Relaxed structures from a DFT study of a free-standing (111) film of 3 cation layers cut from non-polar orthorhombic (Pbcn) ZrO2; indexed on a 5.0 × 5.6 × 5.2 Å cell, bare

They can include metastable forms, forms that only their symmetry keeps from distorting, and reference structures, such as a clean host or a free molecule. Many lattices were held, and may come from another functional. Learned potentials proposed many of the starting structures, and made any amorphous part.

A film (24 O and 12 Zr atoms), relaxed in r2SCAN+rVV10:
36
Lattice="7.2216 0 0 -3.5017 6.6749 0 0 0 21.8" pbc="T T F"
O 1.599 1.535 7.006
O 5.789 2.066 7.176
O 0.363 6.142 7.217
O 3.913 5.471 7.45
Zr 5.573 0.113 7.931
Zr -1.554 6.488 7.899
Zr 0.384 2.719 8.139
Zr 4.25 3.362 8.182
O 2.196 3.618 8.575
O -1.145 4.258 8.571
O 0.197 0.947 9.083
O 4.262 1.502 9.084
O 1.896 6.015 9.819
O -1.159 6.494 9.982
O 4.138 3.922 10.192
O 0.346 3.183 10.374
Zr 2.133 4.204 10.667
Zr -1.256 4.549 10.824
Zr 4.105 0.691 10.976
Zr 0.715 1.034 11.133
O 2.502 2.055 11.427
O 5.931 1.317 11.609
O 0.505 5.42 11.818
O -2.549 5.898 11.981
O -1.411 3.737 12.717
O 2.65 4.292 12.717
O 3.994 0.981 13.23
O 0.653 1.62 13.226
Zr 5.819 1.88 13.618
Zr 2.464 2.519 13.661
Zr 4.496 5.129 13.87
Zr 0.9 5.426 13.9
O 2.656 6.442 14.35
O 4.28 3.175 14.624
O -1.016 5.772 14.583
O 1.249 3.703 14.794

A film (24 O and 12 Zr atoms), relaxed in r2SCAN+rVV10:
36
Lattice="7.2216 0 0 -3.5017 6.6749 0 0 0 21.8" pbc="T T F"
O 1.602 1.476 7.004
O 5.799 2.009 7.174
O 0.368 6.094 7.217
O 3.918 5.412 7.447
Zr 5.582 0.055 7.927
Zr -1.551 6.429 7.899
Zr 0.392 2.66 8.14
Zr 4.261 3.304 8.18
O 2.206 3.552 8.575
O -1.133 4.203 8.568
O 0.207 0.885 9.084
O 4.285 1.453 9.092
O 1.896 5.952 9.811
O -1.145 6.441 9.98
O 4.148 3.882 10.187
O 0.355 3.123 10.373
Zr 2.143 4.146 10.666
Zr -1.244 4.494 10.823
Zr 4.12 0.631 10.977
Zr 0.733 0.979 11.133
O 2.521 2.002 11.425
O 5.949 1.243 11.612
O 0.519 5.358 11.819
O -2.521 5.848 11.988
O -1.408 3.672 12.708
O 2.67 4.24 12.715
O 4.008 0.921 13.231
O 0.67 1.573 13.224
Zr 5.836 1.819 13.619
Zr 2.484 2.465 13.659
Zr 4.518 5.068 13.872
Zr 0.925 5.37 13.9
O 2.678 6.389 14.352
O 4.3 3.115 14.625
O -0.994 5.705 14.584
O 1.275 3.65 14.796
